Relaxed structures from a DFT study of Ru(CH2CHCH2)2 adsorbed on Ru(0001)

They can include metastable forms and reference structures, such as a clean host or a free molecule. Learned potentials proposed many of the starting structures, and made any amorphous part.

A slab (C6H10Ru65), relaxed in rev-vdW-DF2 with the first 32 atoms held:
81
Lattice="10.8425 0 0 -5.4212 9.3898 0 0 0 25" pbc="T T F"
Ru 0 1.565 6
Ru 2.711 1.565 6
Ru 5.421 1.565 6
Ru 8.132 1.565 6
Ru -1.355 3.912 6
Ru 1.355 3.912 6
Ru 4.066 3.912 6
Ru 6.777 3.912 6
Ru -2.711 6.26 6
Ru 0 6.26 6
Ru 2.711 6.26 6
Ru 5.421 6.26 6
Ru -4.066 8.607 6
Ru -1.355 8.607 6
Ru 1.355 8.607 6
Ru 4.066 8.607 6
Ru 1.355 0.783 8.138
Ru 4.066 0.783 8.138
Ru 6.777 0.783 8.138
Ru 9.487 0.783 8.138
Ru 0 3.13 8.138
Ru 2.711 3.13 8.138
Ru 5.421 3.13 8.138
Ru 8.132 3.13 8.138
Ru -1.355 5.477 8.138
Ru 1.355 5.477 8.138
Ru 4.066 5.477 8.138
Ru 6.777 5.477 8.138
Ru -2.711 7.825 8.138
Ru 0 7.825 8.138
Ru 2.711 7.825 8.138
Ru 5.421 7.825 8.138
Ru 0.002 6.247 10.25
Ru 0.008 1.562 10.261
Ru 2.719 1.565 10.267
Ru 5.428 1.563 10.258
Ru 8.139 1.56 10.262
Ru -1.35 3.912 10.308
Ru 1.365 3.919 10.26
Ru 4.073 3.91 10.263
Ru 6.777 3.917 10.262
Ru -2.703 6.251 10.27
Ru 2.716 6.263 10.273
Ru 5.431 6.258 10.277
Ru -4.067 8.606 10.268
Ru -1.348 8.6 10.262
Ru 1.358 8.601 10.263
Ru 4.074 8.601 10.288
Ru 1.36 0.796 12.324
Ru 4.055 0.823 12.315
Ru 6.794 0.794 12.316
Ru 9.489 0.78 12.338
Ru 2.697 3.14 12.33
Ru 5.43 3.128 12.324
Ru 1.397 5.483 12.327
Ru 4.067 5.47 12.33
Ru 6.747 5.467 12.335
Ru 2.723 7.828 12.327
Ru 5.422 7.828 12.333
Ru 0.114 3.07 12.377
Ru 8.006 3.064 12.364
Ru -1.348 5.568 12.425
Ru -2.729 7.822 12.357
Ru -0.002 7.859 12.391
Ru -1.326 3.786 14.209
C -1.343 7.265 14.228
H -2.39 7.726 14.306
C -0.284 8.23 14.48
H -0.611 9.25 14.729
C -1.293 5.898 14.832
H 0.576 7.896 15.071
H 8.517 1.488 15.29
H 0.241 1.878 15.38
H -2.218 5.732 15.414
H -0.387 5.816 15.452
C 8.429 2.513 15.66
C -0.009 2.871 15.761
H 7.415 2.823 15.921
H 0.843 3.471 16.088
C -1.299 3.14 16.28
H -1.45 3.97 16.978

A slab (C6H10Ru65), relaxed in rev-vdW-DF2 with the first 32 atoms held:
81
Lattice="10.8425 0 0 -5.4212 9.3898 0 0 0 25" pbc="T T F"
Ru 0 1.565 6
Ru 2.711 1.565 6
Ru 5.421 1.565 6
Ru 8.132 1.565 6
Ru -1.355 3.912 6
Ru 1.355 3.912 6
Ru 4.066 3.912 6
Ru 6.777 3.912 6
Ru -2.711 6.26 6
Ru 0 6.26 6
Ru 2.711 6.26 6
Ru 5.421 6.26 6
Ru -4.066 8.607 6
Ru -1.355 8.607 6
Ru 1.355 8.607 6
Ru 4.066 8.607 6
Ru 1.355 0.783 8.138
Ru 4.066 0.783 8.138
Ru 6.777 0.783 8.138
Ru 9.487 0.783 8.138
Ru 0 3.13 8.138
Ru 2.711 3.13 8.138
Ru 5.421 3.13 8.138
Ru 8.132 3.13 8.138
Ru -1.355 5.477 8.138
Ru 1.355 5.477 8.138
Ru 4.066 5.477 8.138
Ru 6.777 5.477 8.138
Ru -2.711 7.825 8.138
Ru 0 7.825 8.138
Ru 2.711 7.825 8.138
Ru 5.421 7.825 8.138
Ru 1.364 8.603 10.247
Ru 0.01 1.565 10.272
Ru 2.719 1.574 10.258
Ru 5.437 1.561 10.273
Ru 8.134 1.565 10.289
Ru -1.35 3.905 10.278
Ru 1.362 3.907 10.275
Ru 4.069 3.909 10.26
Ru 6.786 3.902 10.272
Ru -2.705 6.266 10.264
Ru 0.005 6.261 10.259
Ru 2.711 6.263 10.264
Ru 5.428 6.256 10.262
Ru -4.069 8.605 10.255
Ru -1.358 8.6 10.272
Ru 4.074 8.595 10.276
Ru 4.094 0.82 12.346
Ru 6.788 0.791 12.325
Ru 0.022 3.147 12.33
Ru 2.699 3.136 12.33
Ru 8.125 3.148 12.33
Ru 5.425 3.157 12.324
Ru -1.354 5.449 12.319
Ru 6.771 5.436 12.322
Ru 1.363 5.473 12.325
Ru 4.074 5.491 12.329
Ru 2.707 7.785 12.321
Ru 9.512 0.753 12.379
Ru 1.38 0.893 12.357
Ru -2.722 7.778 12.385
Ru -0.031 7.841 12.433
Ru 5.331 7.75 12.361
C -0.317 9.184 14.201
H 4.291 0.601 14.3
H 9.269 1.031 14.324
Ru -4.252 8.867 14.334
C -2.267 7.571 14.452
C -0.805 7.855 14.494
H 6.012 0.144 14.714
C 9.981 0.292 14.807
H -2.507 6.578 14.863
H -0.181 7.201 15.113
H -2.747 8.331 15.228
H 4.025 8.82 15.219
H 0.429 1.968 15.378
C 0.174 0.92 15.566
C 0.964 0.103 16.412
H 1.822 0.545 16.922
H -4.903 8.625 16.913

A slab (C6H10Ru65), relaxed in rev-vdW-DF2 with the first 32 atoms held:
81
Lattice="10.8425 0 0 -5.4212 9.3898 0 0 0 25" pbc="T T F"
Ru 0 1.565 6
Ru 2.711 1.565 6
Ru 5.421 1.565 6
Ru 8.132 1.565 6
Ru -1.355 3.912 6
Ru 1.355 3.912 6
Ru 4.066 3.912 6
Ru 6.777 3.912 6
Ru -2.711 6.26 6
Ru 0 6.26 6
Ru 2.711 6.26 6
Ru 5.421 6.26 6
Ru -4.066 8.607 6
Ru -1.355 8.607 6
Ru 1.355 8.607 6
Ru 4.066 8.607 6
Ru 1.355 0.783 8.138
Ru 4.066 0.783 8.138
Ru 6.777 0.783 8.138
Ru 9.487 0.783 8.138
Ru 0 3.13 8.138
Ru 2.711 3.13 8.138
Ru 5.421 3.13 8.138
Ru 8.132 3.13 8.138
Ru -1.355 5.477 8.138
Ru 1.355 5.477 8.138
Ru 4.066 5.477 8.138
Ru 6.777 5.477 8.138
Ru -2.711 7.825 8.138
Ru 0 7.825 8.138
Ru 2.711 7.825 8.138
Ru 5.421 7.825 8.138
Ru -0.01 1.563 10.243
Ru 5.428 1.561 10.237
Ru -2.708 6.234 10.245
Ru 2.718 1.555 10.281
Ru 8.133 1.555 10.279
Ru -1.344 3.908 10.268
Ru 1.361 3.911 10.266
Ru 4.081 3.913 10.278
Ru 6.779 3.907 10.272
Ru 0.008 6.256 10.265
Ru 2.724 6.256 10.267
Ru 5.429 6.268 10.273
Ru -4.06 8.601 10.268
Ru -1.351 8.605 10.272
Ru 1.363 8.608 10.289
Ru 4.086 8.602 10.278
Ru 9.461 0.799 12.317
Ru 1.351 0.891 12.337
Ru 0.012 3.097 12.322
Ru 2.682 3.176 12.324
Ru 8.172 3.16 12.324
Ru 6.781 5.439 12.316
Ru -1.364 5.48 12.319
Ru 1.369 5.49 12.328
Ru 4.059 5.479 12.332
Ru -2.619 7.747 12.348
Ru 0.025 7.782 12.324
Ru 2.719 7.81 12.322
Ru 6.784 0.762 12.363
Ru 5.425 3.137 12.356
Ru 5.439 7.846 12.44
Ru 4.015 0.797 12.492
C 5.327 1.556 14.059
H 5.495 2.678 14.268
H 5.087 7.468 14.33
H 6.269 1.01 14.379
Ru -3.136 8.893 14.355
C 4.123 1.119 14.793
C 5.628 8.362 14.815
H -3.472 6.23 14.865
H 4.93 9.17 15.043
H 3.491 1.958 15.105
H -0.639 8.544 15.455
C -3.319 7.02 15.61
C -1.44 9.288 15.556
C -4.322 7.959 15.882
H -2.542 6.822 16.35
H 3.621 0.008 16.588
H -4.341 8.51 16.83

A slab (C6H10Ru65), relaxed in rev-vdW-DF2 with the first 32 atoms held:
81
Lattice="10.8425 0 0 -5.4212 9.3898 0 0 0 25" pbc="T T F"
Ru 0 1.565 6
Ru 2.711 1.565 6
Ru 5.421 1.565 6
Ru 8.132 1.565 6
Ru -1.355 3.912 6
Ru 1.355 3.912 6
Ru 4.066 3.912 6
Ru 6.777 3.912 6
Ru -2.711 6.26 6
Ru 0 6.26 6
Ru 2.711 6.26 6
Ru 5.421 6.26 6
Ru -4.066 8.607 6
Ru -1.355 8.607 6
Ru 1.355 8.607 6
Ru 4.066 8.607 6
Ru 1.355 0.783 8.138
Ru 4.066 0.783 8.138
Ru 6.777 0.783 8.138
Ru 9.487 0.783 8.138
Ru 0 3.13 8.138
Ru 2.711 3.13 8.138
Ru 5.421 3.13 8.138
Ru 8.132 3.13 8.138
Ru -1.355 5.477 8.138
Ru 1.355 5.477 8.138
Ru 4.066 5.477 8.138
Ru 6.777 5.477 8.138
Ru -2.711 7.825 8.138
Ru 0 7.825 8.138
Ru 2.711 7.825 8.138
Ru 5.421 7.825 8.138
Ru 0.004 1.56 10.277
Ru 2.716 1.561 10.267
Ru 5.424 1.561 10.274
Ru 8.135 1.559 10.267
Ru -1.357 3.908 10.271
Ru 1.364 3.914 10.272
Ru 4.067 3.912 10.262
Ru 6.78 3.914 10.278
Ru 0.003 6.246 10.252
Ru -2.713 6.27 10.274
Ru 2.725 6.26 10.251
Ru 5.426 6.254 10.261
Ru -4.057 8.601 10.272
Ru -1.335 8.601 10.258
Ru 1.353 8.597 10.266
Ru 4.075 8.61 10.281
Ru 1.327 0.795 12.31
Ru 6.801 0.794 12.324
Ru 9.475 0.766 12.326
Ru 2.732 3.133 12.319
Ru 5.418 3.127 12.328
Ru 8.098 3.127 12.327
Ru -1.461 5.415 12.347
Ru 4.049 5.483 12.331
Ru 6.785 5.459 12.331
Ru 2.735 7.837 12.325
Ru 5.398 7.823 12.324
Ru 4.059 0.81 12.354
Ru -0.006 3.156 12.389
Ru 1.47 5.436 12.351
Ru 0.022 7.836 12.407
Ru -2.755 7.859 12.412
H 0.231 2.688 14.323
Ru 0.059 5.866 14.309
C -1.668 8.705 14.329
H 3.688 0.435 14.421
C -0.315 8.149 14.487
C -2.884 7.998 14.587
C -0.146 3.65 14.785
H 0.437 8.876 14.825
H -3.759 8.576 14.898
H -2.808 7.003 15.039
H -1.171 3.563 15.155
H -0.297 7.361 15.349
H 1.892 4.116 15.44
C 0.828 4.328 15.579
C 0.385 5.383 16.419
H -0.608 5.334 16.879
H 1.125 5.973 16.965

A slab (C6H10Ru65), relaxed in rev-vdW-DF2 with the first 32 atoms held:
81
Lattice="10.8425 0 0 -5.4212 9.3898 0 0 0 25" pbc="T T F"
Ru 0 1.565 6
Ru 2.711 1.565 6
Ru 5.421 1.565 6
Ru 8.132 1.565 6
Ru -1.355 3.912 6
Ru 1.355 3.912 6
Ru 4.066 3.912 6
Ru 6.777 3.912 6
Ru -2.711 6.26 6
Ru 0 6.26 6
Ru 2.711 6.26 6
Ru 5.421 6.26 6
Ru -4.066 8.607 6
Ru -1.355 8.607 6
Ru 1.355 8.607 6
Ru 4.066 8.607 6
Ru 1.355 0.783 8.138
Ru 4.066 0.783 8.138
Ru 6.777 0.783 8.138
Ru 9.487 0.783 8.138
Ru 0 3.13 8.138
Ru 2.711 3.13 8.138
Ru 5.421 3.13 8.138
Ru 8.132 3.13 8.138
Ru -1.355 5.477 8.138
Ru 1.355 5.477 8.138
Ru 4.066 5.477 8.138
Ru 6.777 5.477 8.138
Ru -2.711 7.825 8.138
Ru 0 7.825 8.138
Ru 2.711 7.825 8.138
Ru 5.421 7.825 8.138
Ru 0 1.553 10.263
Ru 2.717 1.562 10.256
Ru 5.428 1.566 10.262
Ru 8.143 1.564 10.267
Ru -1.352 3.908 10.309
Ru 1.362 3.911 10.266
Ru 4.079 3.909 10.265
Ru 6.794 3.914 10.251
Ru -2.713 6.255 10.26
Ru 0.004 6.259 10.259
Ru 2.72 6.261 10.288
Ru 5.427 6.251 10.273
Ru -4.06 8.603 10.262
Ru -1.352 8.603 10.267
Ru 1.362 8.596 10.269
Ru 4.068 8.602 10.278
Ru 4.041 0.744 12.314
Ru 1.352 0.79 12.324
Ru 9.512 0.753 12.334
Ru 2.692 3.141 12.315
Ru 1.363 5.475 12.337
Ru 4.059 5.483 12.328
Ru 6.765 5.505 12.33
Ru -2.706 7.807 12.33
Ru -0.012 7.821 12.327
Ru 2.713 7.819 12.334
Ru 5.428 7.829 12.33
Ru 6.786 0.763 12.352
Ru 0.115 3.05 12.36
Ru 5.401 3.103 12.394
Ru 8.053 3.085 12.419
Ru -1.355 5.607 12.382
C 6.568 2.256 14.229
Ru -1.269 3.998 14.208
H 6.693 1.119 14.303
C 5.203 2.688 14.485
H 4.484 1.895 14.735
C 7.729 2.98 14.836
H 5.061 3.601 15.073
H 1.212 4.274 15.305
H 8.329 2.26 15.421
H -0.4 6.309 15.378
H 7.346 3.806 15.454
C 0.363 3.691 15.673
C -1.141 5.603 15.759
H 0.595 2.658 15.939
H -2.087 6.046 16.079
C -0.738 4.351 16.284
H -1.388 3.811 16.979

A slab (C6H10Ru65), relaxed in rev-vdW-DF2 with the first 32 atoms held:
81
Lattice="10.8425 0 0 -5.4212 9.3898 0 0 0 25" pbc="T T F"
Ru 0 1.565 6
Ru 2.711 1.565 6
Ru 5.421 1.565 6
Ru 8.132 1.565 6
Ru -1.355 3.912 6
Ru 1.355 3.912 6
Ru 4.066 3.912 6
Ru 6.777 3.912 6
Ru -2.711 6.26 6
Ru 0 6.26 6
Ru 2.711 6.26 6
Ru 5.421 6.26 6
Ru -4.066 8.607 6
Ru -1.355 8.607 6
Ru 1.355 8.607 6
Ru 4.066 8.607 6
Ru 1.355 0.783 8.138
Ru 4.066 0.783 8.138
Ru 6.777 0.783 8.138
Ru 9.487 0.783 8.138
Ru 0 3.13 8.138
Ru 2.711 3.13 8.138
Ru 5.421 3.13 8.138
Ru 8.132 3.13 8.138
Ru -1.355 5.477 8.138
Ru 1.355 5.477 8.138
Ru 4.066 5.477 8.138
Ru 6.777 5.477 8.138
Ru -2.711 7.825 8.138
Ru 0 7.825 8.138
Ru 2.711 7.825 8.138
Ru 5.421 7.825 8.138
Ru 4.055 8.612 10.239
Ru 0.021 1.55 10.273
Ru 2.709 1.551 10.267
Ru 5.432 1.561 10.276
Ru 8.133 1.569 10.274
Ru -1.358 3.905 10.274
Ru 1.366 3.908 10.261
Ru 4.063 3.903 10.265
Ru 6.784 3.914 10.27
Ru -2.697 6.26 10.268
Ru 0.009 6.252 10.276
Ru 2.713 6.255 10.272
Ru 5.419 6.262 10.277
Ru -4.065 8.593 10.269
Ru -1.336 8.615 10.258
Ru 1.364 8.602 10.266
Ru 4.107 0.781 12.334
Ru 6.786 0.762 12.328
Ru 9.463 0.802 12.317
Ru -0.021 3.128 12.31
Ru 5.454 3.13 12.34
Ru 8.167 3.11 12.322
Ru -1.32 5.45 12.33
Ru 1.348 5.482 12.322
Ru 4.035 5.472 12.342
Ru -0.007 7.826 12.33
Ru 2.72 7.831 12.328
Ru 5.268 7.796 12.347
Ru 1.358 0.763 12.433
Ru 2.68 3.125 12.383
Ru -2.546 7.753 12.351
Ru 6.758 5.493 12.485
C 5.563 4.655 14.143
Ru -4.057 7.924 14.167
H 5.557 3.533 14.342
C 2.507 1.572 14.405
H 4.573 5.097 14.435
H 3.509 1.105 14.527
C 2.455 3.009 14.53
C 1.376 0.686 14.646
C 6.689 5.327 14.781
H 1.507 3.42 14.897
H 7.603 4.734 14.898
H 0.463 1.176 15.008
H 3.327 3.475 14.999
H -3.759 9.265 15.442
C 6.554 6.478 15.657
H 5.541 6.667 16.049
H -3.514 6.561 16.431
